Relaxed structures from a DFT study of Si on C's site at the coherent twin boundary on (111) in C (Fd-3m)

They can include metastable forms and reference structures, such as a clean host or a free molecule. Learned potentials proposed many of the starting structures, and made any amorphous part.

A guest at one site (C431Si), relaxed in r2SCAN:
432
Lattice="7.5515 -4.3599 0 0 8.7197 0 0 0 37.0507" pbc="T T T"
C 6.292 -2.18 1.498
C 0.001 0 1.496
C 2.517 0 1.499
C 5.033 0 1.496
C 7.55 0 1.498
C 1.258 2.18 1.499
C 3.775 2.18 1.499
C 6.293 2.18 1.498
C 2.517 4.359 1.496
C 5.035 4.36 1.498
C 1.258 6.539 1.498
C 3.775 6.539 1.498
C 5.034 -2.907 2.011
C 1.258 -0.727 2.011
C 3.775 -0.727 2.011
C 6.29 -0.725 2.009
C -0.001 1.453 2.011
C 2.517 1.453 2.013
C 5.034 1.453 2.011
C 1.258 3.633 2.011
C 3.776 3.633 2.011
C 6.295 3.635 2.009
C 0 5.813 2.011
C 2.517 5.81 2.009
C 6.288 -0.724 3.546
C 6.297 3.636 3.546
C 2.517 5.808 3.546
C 5.034 -2.907 3.552
C 7.549 -2.905 3.55
C 3.775 -0.729 3.55
C 2.517 1.453 3.556
C 5.036 1.455 3.55
C 1.256 3.634 3.55
C 3.777 3.634 3.55
C 0 5.813 3.552
C 1.259 7.991 3.55
C 6.294 -3.632 4.065
C 5.032 -1.453 4.065
C 7.542 -1.448 4.055
C 1.257 0.726 4.067
C 3.777 0.726 4.067
C 6.291 0.728 4.065
C 2.517 2.908 4.067
C 5.044 2.912 4.055
C 1.258 5.085 4.065
C 3.776 5.085 4.065
C 0.001 7.267 4.065
C 2.517 7.255 4.055
C 6.293 -3.63 5.608
C 5.031 -1.455 5.608
C 7.536 -1.444 5.585
C 1.253 0.723 5.608
C 3.781 0.723 5.608
C 6.292 0.729 5.608
C 2.517 2.913 5.608
C 5.05 2.915 5.585
C 1.256 5.085 5.608
C 3.778 5.085 5.608
C 2.517 7.248 5.585
C 0.002 7.265 5.608
C 6.285 -2.177 6.122
C 2.517 -0.037 6.099
C 5.035 -0.001 6.126
C 7.545 0.005 6.122
C 1.227 2.198 6.099
C 3.807 2.198 6.099
C 6.3 2.182 6.122
C 2.517 4.361 6.126
C 5.04 4.365 6.122
C 7.55 4.359 6.126
C 1.257 6.532 6.122
C 3.777 6.532 6.122
C 2.517 -0.168 7.614
C 1.113 2.264 7.614
C 3.921 2.264 7.614
C 6.265 -2.176 7.674
C 5.035 -0.001 7.67
C 7.534 0.022 7.674
C 6.32 2.184 7.674
C 2.517 4.361 7.67
C 5.051 4.382 7.674
C 7.55 4.359 7.67
C 1.248 6.514 7.674
C 3.786 6.514 7.674
C 5.034 -2.907 8.19
C 7.507 -2.892 8.185
C 3.785 -0.772 8.185
C 6.286 -0.723 8.192
Si 2.517 1.453 8.204
C 5.078 1.468 8.185
C 6.3 3.637 8.192
C 1.224 3.664 8.185
C 3.81 3.664 8.185
C 0 5.813 8.19
C 2.517 5.805 8.192
C 1.249 7.948 8.185
C 5.034 -2.907 9.766
C 7.546 -2.902 9.77
C 3.774 -0.734 9.77
C 6.29 -0.725 9.765
C 5.04 1.458 9.77
C 1.252 3.636 9.77
C 3.782 3.636 9.77
C 6.295 3.634 9.765
C 0 5.813 9.766
C 2.517 5.811 9.765
C 1.259 7.986 9.77
C 2.517 1.453 9.943
C 6.29 -2.178 10.287
C -0.001 0 10.282
C 2.517 -0.017 10.331
C 5.034 0 10.282
C 7.548 0.001 10.287
C 1.244 2.188 10.331
C 3.79 2.188 10.331
C 6.295 2.182 10.287
C 2.517 4.36 10.282
C 5.037 4.361 10.287
C 1.259 6.536 10.287
C 3.775 6.536 10.287
C 6.29 -2.178 11.832
C 0 0 11.829
C 5.034 0 11.829
C 7.549 0.001 11.832
C 6.295 2.182 11.832
C 2.517 4.36 11.829
C 5.037 4.361 11.832
C 1.259 6.537 11.832
C 3.775 6.537 11.832
C 2.517 -0.019 11.855
C 1.242 2.189 11.855
C 3.792 2.189 11.855
C 6.293 -3.632 12.344
C 5.033 -1.454 12.344
C 6.292 0.728 12.344
C 1.258 5.086 12.344
C 3.776 5.086 12.344
C 0.001 7.266 12.344
C 7.544 -1.449 12.358
C 1.255 0.725 12.353
C 3.779 0.725 12.353
C 2.517 2.911 12.353
C 5.042 2.911 12.358
C 2.517 7.257 12.358
C 6.293 -3.633 13.887
C 5.033 -1.453 13.887
C 7.546 -1.45 13.893
C 1.257 0.726 13.891
C 3.777 0.726 13.891
C 6.292 0.727 13.887
C 2.517 2.909 13.891
C 5.039 2.909 13.893
C 1.258 5.086 13.887
C 3.776 5.086 13.887
C 0.001 7.267 13.887
C 2.517 7.261 13.893
C 5.034 -2.907 14.4
C 7.55 -2.906 14.403
C 3.776 -0.728 14.403
C 6.29 -0.725 14.404
C 2.517 1.453 14.401
C 5.036 1.454 14.403
C 1.257 3.634 14.403
C 3.777 3.634 14.403
C 6.295 3.635 14.404
C 0 5.813 14.4
C 2.517 5.81 14.404
C 1.258 7.991 14.403
C 5.034 -2.907 15.941
C 7.551 -2.906 15.942
C 1.258 -0.727 15.942
C 3.776 -0.727 15.942
C 6.291 -0.726 15.942
C 2.517 1.453 15.941
C 5.035 1.453 15.942
C 1.258 3.634 15.942
C 3.776 3.634 15.942
C 6.294 3.634 15.942
C 0 5.813 15.941
C 2.517 5.811 15.942
C 3.776 -2.181 16.455
C 6.292 -2.18 16.455
C 0 0 16.456
C 2.517 0 16.455
C 5.034 0 16.456
C 1.258 2.18 16.455
C 3.776 2.18 16.455
C 6.293 2.18 16.455
C -0.001 4.36 16.455
C 2.517 4.359 16.456
C 5.035 4.36 16.455
C 1.258 6.539 16.455
C 3.776 -2.18 17.994
C 6.292 -2.18 17.994
C 0 0 17.995
C 2.517 0 17.994
C 5.034 0 17.995
C 1.258 2.18 17.994
C 3.776 2.18 17.994
C 6.293 2.18 17.994
C 0 4.36 17.994
C 2.517 4.36 17.995
C 5.034 4.36 17.994
C 1.258 6.539 17.994
C 6.293 -3.633 18.508
C 2.517 -1.453 18.507
C 5.034 -1.453 18.508
C 1.258 0.727 18.508
C 3.775 0.727 18.508
C 6.293 0.727 18.508
C 0 2.907 18.507
C 2.517 2.906 18.508
C 5.034 2.907 18.507
C 1.258 5.086 18.508
C 3.776 5.086 18.508
C 0 7.266 18.508
C 6.293 -3.633 20.047
C 2.517 -1.453 20.047
C 5.034 -1.453 20.047
C 1.258 0.727 20.047
C 3.775 0.727 20.047
C 6.293 0.727 20.047
C 0 2.907 20.047
C 2.517 2.906 20.047
C 5.034 2.907 20.047
C 1.258 5.086 20.047
C 3.776 5.086 20.047
C 0 7.266 20.047
C 5.034 -2.907 20.56
C 1.258 -0.727 20.56
C 3.775 -0.727 20.56
C 6.293 -0.727 20.56
C 0 1.453 20.56
C 2.517 1.453 20.56
C 5.034 1.453 20.56
C 1.258 3.633 20.56
C 3.776 3.633 20.56
C 6.293 3.633 20.56
C 0 5.813 20.56
C 2.517 5.813 20.56
C 5.034 -2.907 22.099
C 1.258 -0.727 22.099
C 3.775 -0.727 22.099
C 6.293 -0.727 22.099
C 0 1.453 22.099
C 2.517 1.453 22.1
C 5.034 1.453 22.099
C 1.258 3.633 22.099
C 3.776 3.633 22.099
C 6.293 3.633 22.099
C 0 5.813 22.099
C 2.517 5.813 22.099
C 3.775 -2.18 22.613
C 6.293 -2.18 22.613
C 0 0 22.613
C 2.517 0 22.613
C 5.034 0 22.613
C 1.258 2.18 22.613
C 3.775 2.18 22.613
C 6.293 2.18 22.613
C 0 4.36 22.613
C 2.517 4.36 22.613
C 5.034 4.36 22.613
C 1.258 6.54 22.613
C 3.775 -2.18 24.152
C 6.293 -2.18 24.152
C 0 0 24.152
C 2.517 0 24.152
C 5.034 0 24.152
C 1.258 2.18 24.152
C 3.775 2.18 24.152
C 6.293 2.18 24.152
C 0 4.36 24.152
C 2.517 4.36 24.152
C 5.034 4.36 24.152
C 1.258 6.54 24.152
C 6.293 -3.633 24.665
C 2.517 -1.453 24.665
C 5.034 -1.453 24.665
C 1.258 0.727 24.665
C 3.775 0.727 24.665
C 6.293 0.727 24.665
C 0 2.907 24.665
C 2.517 2.907 24.665
C 5.034 2.907 24.665
C 1.258 5.086 24.665
C 3.775 5.086 24.665
C 0 7.266 24.665
C 6.293 -3.633 26.203
C 2.517 -1.453 26.203
C 5.034 -1.453 26.203
C 1.258 0.727 26.203
C 3.775 0.727 26.203
C 6.293 0.727 26.203
C 0 2.906 26.203
C 2.517 2.906 26.203
C 5.034 2.906 26.203
C 1.258 5.086 26.203
C 3.775 5.086 26.203
C 0 7.266 26.203
C 5.034 -2.907 26.72
C 1.258 -0.727 26.72
C 3.775 -0.727 26.72
C 6.293 -0.727 26.72
C 0 1.453 26.72
C 2.517 1.453 26.72
C 5.034 1.453 26.72
C 1.258 3.633 26.72
C 3.775 3.633 26.72
C 6.293 3.633 26.72
C 0 5.813 26.72
C 2.517 5.813 26.72
C 5.034 -2.907 28.283
C 1.258 -0.727 28.283
C 3.775 -0.727 28.283
C 6.293 -0.727 28.283
C 0 1.453 28.283
C 2.517 1.453 28.283
C 5.034 1.453 28.283
C 1.258 3.633 28.283
C 3.775 3.633 28.283
C 6.293 3.633 28.283
C 0 5.813 28.283
C 2.517 5.813 28.283
C 6.293 -3.633 28.8
C 2.517 -1.453 28.8
C 5.034 -1.453 28.8
C 1.258 0.727 28.8
C 3.775 0.727 28.8
C 6.293 0.727 28.8
C 0 2.906 28.8
C 2.517 2.906 28.8
C 5.034 2.906 28.8
C 1.258 5.086 28.8
C 3.775 5.086 28.8
C 0 7.266 28.8
C 6.293 -3.633 30.338
C 2.517 -1.453 30.338
C 5.034 -1.453 30.338
C 1.258 0.727 30.338
C 3.775 0.727 30.338
C 6.293 0.727 30.338
C 0 2.906 30.338
C 2.517 2.906 30.338
C 5.034 2.906 30.338
C 1.258 5.086 30.338
C 3.775 5.086 30.338
C 0 7.266 30.338
C 3.775 -2.18 30.851
C 6.293 -2.18 30.851
C 0 0 30.851
C 2.517 0 30.851
C 5.034 0 30.851
C 1.258 2.18 30.851
C 3.775 2.18 30.851
C 6.293 2.18 30.851
C 0 4.36 30.851
C 2.517 4.36 30.851
C 5.034 4.36 30.851
C 1.258 6.54 30.851
C 3.775 -2.18 32.391
C 6.293 -2.18 32.391
C 0 0 32.391
C 2.517 0 32.391
C 5.034 0 32.391
C 1.258 2.18 32.391
C 3.775 2.18 32.391
C 6.293 2.18 32.391
C 0 4.36 32.391
C 2.517 4.36 32.391
C 5.034 4.36 32.391
C 1.258 6.54 32.391
C 5.034 -2.907 32.904
C 1.258 -0.727 32.904
C 3.775 -0.727 32.904
C 6.293 -0.727 32.904
C 0 1.453 32.904
C 2.517 1.453 32.904
C 5.034 1.453 32.904
C 1.258 3.633 32.904
C 3.775 3.633 32.904
C 6.293 3.633 32.904
C 0 5.813 32.904
C 2.517 5.813 32.904
C 5.034 -2.907 34.443
C 1.258 -0.727 34.443
C 3.775 -0.727 34.443
C 6.293 -0.727 34.443
C 0 1.453 34.443
C 2.517 1.453 34.443
C 5.034 1.453 34.443
C 1.258 3.633 34.443
C 3.775 3.633 34.443
C 6.293 3.633 34.443
C 0 5.813 34.443
C 2.517 5.813 34.443
C 6.293 -3.633 34.956
C 2.517 -1.453 34.956
C 5.034 -1.453 34.956
C 1.258 0.727 34.956
C 3.775 0.727 34.956
C 6.293 0.727 34.956
C 0 2.906 34.956
C 2.517 2.906 34.956
C 5.034 2.906 34.956
C 1.258 5.086 34.956
C 3.775 5.086 34.956
C 0 7.266 34.956
C 6.293 -3.633 36.496
C 2.517 -1.453 36.496
C 5.034 -1.453 36.496
C 1.258 0.727 36.496
C 3.775 0.727 36.496
C 6.292 0.727 36.496
C 0 2.906 36.496
C 2.517 2.906 36.496
C 5.034 2.906 36.496
C 1.258 5.086 36.496
C 3.775 5.086 36.496
C 0 7.266 36.496
C 3.775 -2.18 37.009
C 6.292 -2.18 37.009
C 0 0 37.008
C 2.517 0 37.009
C 5.033 0 37.008
C 1.258 2.18 37.009
C 3.775 2.18 37.009
C 6.293 2.18 37.009
C -0.001 4.36 37.009
C 2.517 4.359 37.008
C 5.034 4.36 37.009
C 1.258 6.539 37.009

A guest at one site (C431Si), relaxed in r2SCAN:
432
Lattice="7.5515 -4.3599 0 0 8.7197 0 0 0 37.0507" pbc="T T T"
C 3.774 -2.179 1.495
C 6.292 -2.179 1.496
C 0 0 1.498
C 2.519 0.001 1.496
C 5.034 0 1.499
C 1.26 2.181 1.496
C 3.778 2.181 1.495
C 6.293 2.178 1.496
C 0 4.358 1.495
C 2.517 4.36 1.499
C 5.033 4.36 1.496
C 1.259 6.538 1.496
C 5.03 -2.904 2.006
C 1.261 -0.728 2.009
C 3.776 -0.726 2.012
C 6.293 -0.727 2.012
C 0 1.455 2.009
C 2.522 1.456 2.006
C 5.035 1.453 2.012
C 1.259 3.633 2.012
C 3.776 3.634 2.012
C 6.291 3.632 2.009
C 0 5.808 2.006
C 2.517 5.813 2.012
C 5.027 -2.902 3.542
C 1.263 -0.729 3.547
C 0 1.458 3.547
C 2.524 1.457 3.542
C 6.289 3.631 3.547
C 0 5.805 3.542
C 3.776 -0.726 3.555
C 6.292 -0.727 3.555
C 5.035 1.453 3.555
C 1.259 3.633 3.555
C 3.775 3.634 3.555
C 2.517 5.813 3.555
C 6.277 -3.624 4.046
C 1.275 0.736 4.046
C 0 7.248 4.046
C 2.519 -1.454 4.069
C 5.033 -1.452 4.067
C 3.777 0.727 4.067
C 6.293 0.725 4.067
C 0 2.909 4.069
C 2.519 2.907 4.067
C 5.033 2.906 4.069
C 1.259 5.085 4.067
C 3.775 5.087 4.067
C 6.279 -3.625 5.573
C 2.521 -1.456 5.615
C 5.035 -1.452 5.613
C 1.272 0.735 5.573
C 3.777 0.726 5.613
C 6.292 0.726 5.613
C 0 2.911 5.615
C 2.517 2.908 5.613
C 5.03 2.904 5.615
C 1.26 5.086 5.613
C 3.775 5.086 5.613
C 0 7.251 5.573
C 0 0 5.959
C 3.78 -2.182 6.132
C 6.294 -2.173 6.128
C 2.523 -0.004 6.128
C 5.034 0 6.129
C 1.258 2.187 6.128
C 3.772 2.177 6.132
C 6.287 2.177 6.128
C 0 4.365 6.132
C 2.517 4.36 6.129
C 5.028 4.356 6.128
C 1.265 6.537 6.128
C 3.783 -2.184 7.68
C 6.281 -2.135 7.687
Si 0 0 7.689
C 2.562 -0.012 7.687
C 5.034 0 7.678
C 6.26 2.147 7.687
C 1.271 2.224 7.687
C 3.769 2.176 7.68
C 4.99 4.348 7.687
C 0 4.368 7.68
C 2.517 4.36 7.678
C 1.291 6.507 7.687
C 5.033 -2.906 8.204
C 3.805 -0.729 8.196
C 6.28 -0.7 8.196
C 5.018 1.429 8.196
C 2.519 1.454 8.204
C 3.746 3.631 8.196
C 1.272 3.66 8.196
C 0 5.812 8.204
C 2.534 5.789 8.196
C 1.41 -0.814 8.263
C 0 1.628 8.263
C 6.142 3.546 8.263
C 5.037 -2.908 9.774
C 1.292 -0.746 9.798
C 3.785 -0.728 9.771
C 6.29 -0.718 9.771
C 5.029 1.446 9.771
C 0 1.492 9.798
C 2.515 1.452 9.774
C 1.262 3.642 9.771
C 3.767 3.632 9.771
C 6.26 3.614 9.798
C 0 5.816 9.774
C 2.523 5.806 9.771
C 3.779 -2.182 10.289
C 6.289 -2.169 10.303
C 0 0 10.288
C 2.529 -0.001 10.303
C 5.034 0 10.293
C 1.263 2.191 10.303
C 3.773 2.178 10.289
C 6.286 2.171 10.303
C 0 4.363 10.289
C 2.517 4.36 10.293
C 5.023 4.358 10.303
C 1.266 6.531 10.303
C 3.776 -2.18 11.832
C 6.289 -2.175 11.837
C 0 0 11.829
C 2.523 0.001 11.837
C 5.034 0 11.834
C 1.263 2.185 11.837
C 3.776 2.18 11.832
C 6.291 2.174 11.837
C 0 4.36 11.832
C 2.517 4.36 11.834
C 5.029 4.361 11.837
C 1.261 6.534 11.837
C 6.291 -3.632 12.345
C 2.519 -1.454 12.348
C 5.033 -1.452 12.349
C 1.26 0.728 12.345
C 3.778 0.728 12.349
C 6.293 0.725 12.349
C 0 2.908 12.348
C 2.519 2.908 12.349
C 5.033 2.906 12.348
C 1.259 5.084 12.349
C 3.774 5.087 12.349
C 0 7.264 12.345
C 6.293 -3.633 13.886
C 2.518 -1.454 13.887
C 5.033 -1.453 13.888
C 1.259 0.727 13.886
C 3.777 0.727 13.888
C 6.293 0.725 13.888
C 0 2.907 13.887
C 2.518 2.907 13.888
C 5.034 2.906 13.887
C 1.259 5.085 13.888
C 3.775 5.087 13.888
C 0 7.266 13.886
C 5.034 -2.906 14.4
C 1.259 -0.727 14.399
C 3.776 -0.726 14.401
C 6.293 -0.727 14.401
C 0 1.453 14.399
C 2.518 1.454 14.4
C 5.035 1.453 14.401
C 1.259 3.633 14.401
C 3.776 3.634 14.401
C 6.293 3.633 14.399
C 0 5.813 14.4
C 2.517 5.813 14.401
C 5.035 -2.907 15.94
C 1.259 -0.727 15.939
C 3.776 -0.726 15.94
C 6.293 -0.727 15.94
C 0 1.453 15.939
C 2.517 1.453 15.94
C 5.035 1.453 15.94
C 1.259 3.633 15.94
C 3.776 3.633 15.94
C 6.293 3.633 15.939
C 0 5.813 15.94
C 2.517 5.813 15.94
C 3.776 -2.18 16.453
C 6.293 -2.18 16.453
C 0 0 16.452
C 2.517 0 16.453
C 5.034 0 16.453
C 1.259 2.18 16.453
C 3.776 2.18 16.453
C 6.293 2.18 16.453
C 0 4.36 16.453
C 2.517 4.36 16.453
C 5.035 4.36 16.453
C 1.259 6.54 16.453
C 3.776 -2.18 17.993
C 6.293 -2.18 17.993
C 0 0 17.992
C 2.517 0 17.993
C 5.034 0 17.993
C 1.259 2.18 17.993
C 3.776 2.18 17.993
C 6.293 2.18 17.993
C 0 4.36 17.993
C 2.517 4.36 17.993
C 5.035 4.36 17.993
C 1.259 6.54 17.993
C 6.293 -3.633 18.506
C 2.517 -1.453 18.506
C 5.035 -1.453 18.506
C 1.259 0.727 18.506
C 3.776 0.727 18.506
C 6.293 0.727 18.506
C 0 2.907 18.506
C 2.517 2.907 18.506
C 5.035 2.907 18.506
C 1.259 5.087 18.506
C 3.776 5.087 18.506
C 0 7.267 18.506
C 6.293 -3.633 20.045
C 2.517 -1.453 20.045
C 5.035 -1.453 20.045
C 1.259 0.727 20.045
C 3.776 0.727 20.045
C 6.293 0.727 20.045
C 0 2.907 20.045
C 2.517 2.907 20.045
C 5.034 2.907 20.045
C 1.259 5.087 20.045
C 3.776 5.087 20.045
C 0 7.267 20.045
C 5.035 -2.907 20.558
C 1.259 -0.727 20.558
C 3.776 -0.727 20.558
C 6.293 -0.727 20.558
C 0 1.453 20.558
C 2.517 1.453 20.558
C 5.034 1.453 20.558
C 1.259 3.633 20.558
C 3.776 3.633 20.558
C 6.293 3.633 20.558
C 0 5.813 20.558
C 2.517 5.813 20.558
C 5.034 -2.907 22.098
C 1.259 -0.727 22.098
C 3.776 -0.727 22.098
C 6.293 -0.727 22.098
C 0 1.453 22.098
C 2.517 1.453 22.098
C 5.034 1.453 22.098
C 1.259 3.633 22.098
C 3.776 3.633 22.098
C 6.293 3.633 22.098
C 0 5.813 22.098
C 2.517 5.813 22.098
C 3.776 -2.18 22.611
C 6.293 -2.18 22.611
C 0 0 22.611
C 2.517 0 22.611
C 5.034 0 22.611
C 1.259 2.18 22.611
C 3.776 2.18 22.611
C 6.293 2.18 22.611
C 0 4.36 22.611
C 2.517 4.36 22.611
C 5.034 4.36 22.611
C 1.259 6.54 22.611
C 3.776 -2.18 24.15
C 6.293 -2.18 24.15
C 0 0 24.15
C 2.517 0 24.15
C 5.034 0 24.15
C 1.259 2.18 24.15
C 3.776 2.18 24.15
C 6.293 2.18 24.15
C 0 4.36 24.15
C 2.517 4.36 24.15
C 5.034 4.36 24.15
C 1.259 6.54 24.15
C 6.293 -3.633 24.664
C 2.517 -1.453 24.664
C 5.034 -1.453 24.664
C 1.259 0.727 24.664
C 3.776 0.727 24.664
C 6.293 0.727 24.664
C 0 2.907 24.664
C 2.517 2.907 24.664
C 5.034 2.907 24.664
C 1.259 5.087 24.664
C 3.776 5.087 24.664
C 0 7.266 24.664
C 6.293 -3.633 26.202
C 2.517 -1.453 26.202
C 5.034 -1.453 26.202
C 1.259 0.727 26.202
C 3.776 0.727 26.202
C 6.293 0.727 26.202
C 0 2.907 26.202
C 2.517 2.907 26.202
C 5.034 2.907 26.202
C 1.259 5.087 26.202
C 3.776 5.087 26.202
C 0 7.266 26.202
C 5.034 -2.907 26.718
C 1.259 -0.727 26.718
C 3.776 -0.727 26.718
C 6.293 -0.727 26.718
C 0 1.453 26.718
C 2.517 1.453 26.718
C 5.034 1.453 26.718
C 1.259 3.633 26.718
C 3.776 3.633 26.718
C 6.293 3.633 26.718
C 0 5.813 26.718
C 2.517 5.813 26.718
C 5.034 -2.907 28.282
C 1.259 -0.727 28.282
C 3.776 -0.727 28.282
C 6.293 -0.727 28.282
C 0 1.453 28.282
C 2.517 1.453 28.282
C 5.034 1.453 28.282
C 1.259 3.633 28.282
C 3.776 3.633 28.282
C 6.293 3.633 28.282
C 0 5.813 28.282
C 2.517 5.813 28.282
C 6.293 -3.633 28.799
C 2.517 -1.453 28.799
C 5.034 -1.453 28.799
C 1.259 0.727 28.799
C 3.776 0.727 28.799
C 6.293 0.727 28.799
C 0 2.907 28.799
C 2.517 2.907 28.799
C 5.034 2.907 28.799
C 1.259 5.087 28.799
C 3.776 5.087 28.799
C 0 7.266 28.799
C 6.293 -3.633 30.337
C 2.517 -1.453 30.337
C 5.034 -1.453 30.337
C 1.259 0.727 30.337
C 3.776 0.727 30.337
C 6.293 0.727 30.337
C 0 2.907 30.337
C 2.517 2.907 30.337
C 5.034 2.907 30.337
C 1.259 5.087 30.337
C 3.776 5.087 30.337
C 0 7.266 30.337
C 3.776 -2.18 30.85
C 6.293 -2.18 30.85
C 0 0 30.85
C 2.517 0 30.85
C 5.034 0 30.85
C 1.259 2.18 30.85
C 3.776 2.18 30.85
C 6.293 2.18 30.85
C 0 4.36 30.85
C 2.517 4.36 30.85
C 5.034 4.36 30.85
C 1.259 6.54 30.85
C 3.776 -2.18 32.39
C 6.293 -2.18 32.39
C 0 0 32.389
C 2.517 0 32.39
C 5.034 0 32.389
C 1.259 2.18 32.39
C 3.776 2.18 32.39
C 6.293 2.18 32.39
C 0 4.36 32.39
C 2.517 4.36 32.389
C 5.034 4.36 32.39
C 1.259 6.54 32.39
C 5.034 -2.907 32.903
C 1.259 -0.727 32.903
C 3.776 -0.727 32.903
C 6.293 -0.727 32.903
C 0 1.453 32.903
C 2.517 1.453 32.903
C 5.035 1.453 32.903
C 1.259 3.633 32.903
C 3.776 3.633 32.903
C 6.293 3.633 32.903
C 0 5.813 32.903
C 2.517 5.813 32.903
C 5.034 -2.907 34.442
C 1.259 -0.727 34.442
C 3.776 -0.727 34.442
C 6.293 -0.727 34.442
C 0 1.453 34.442
C 2.517 1.453 34.442
C 5.035 1.453 34.442
C 1.259 3.633 34.442
C 3.776 3.633 34.442
C 6.293 3.633 34.442
C 0 5.813 34.442
C 2.517 5.813 34.442
C 6.293 -3.633 34.956
C 2.517 -1.453 34.955
C 5.034 -1.453 34.955
C 1.259 0.727 34.956
C 3.776 0.727 34.955
C 6.293 0.726 34.955
C 0 2.906 34.955
C 2.517 2.907 34.955
C 5.035 2.907 34.955
C 1.259 5.086 34.955
C 3.776 5.087 34.955
C 0 7.266 34.956
C 6.293 -3.633 36.495
C 2.517 -1.453 36.494
C 5.034 -1.453 36.495
C 1.259 0.727 36.495
C 3.776 0.727 36.495
C 6.293 0.726 36.495
C 0 2.906 36.494
C 2.518 2.907 36.495
C 5.035 2.907 36.494
C 1.259 5.086 36.495
C 3.775 5.087 36.495
C 0 7.266 36.495
C 3.775 -2.179 37.007
C 6.293 -2.179 37.008
C 0 0 37.009
C 2.518 0 37.008
C 5.034 0 37.009
C 1.259 2.18 37.008
C 3.777 2.181 37.007
C 6.293 2.179 37.008
C 0 4.358 37.007
C 2.517 4.36 37.009
C 5.034 4.36 37.008
C 1.259 6.539 37.008
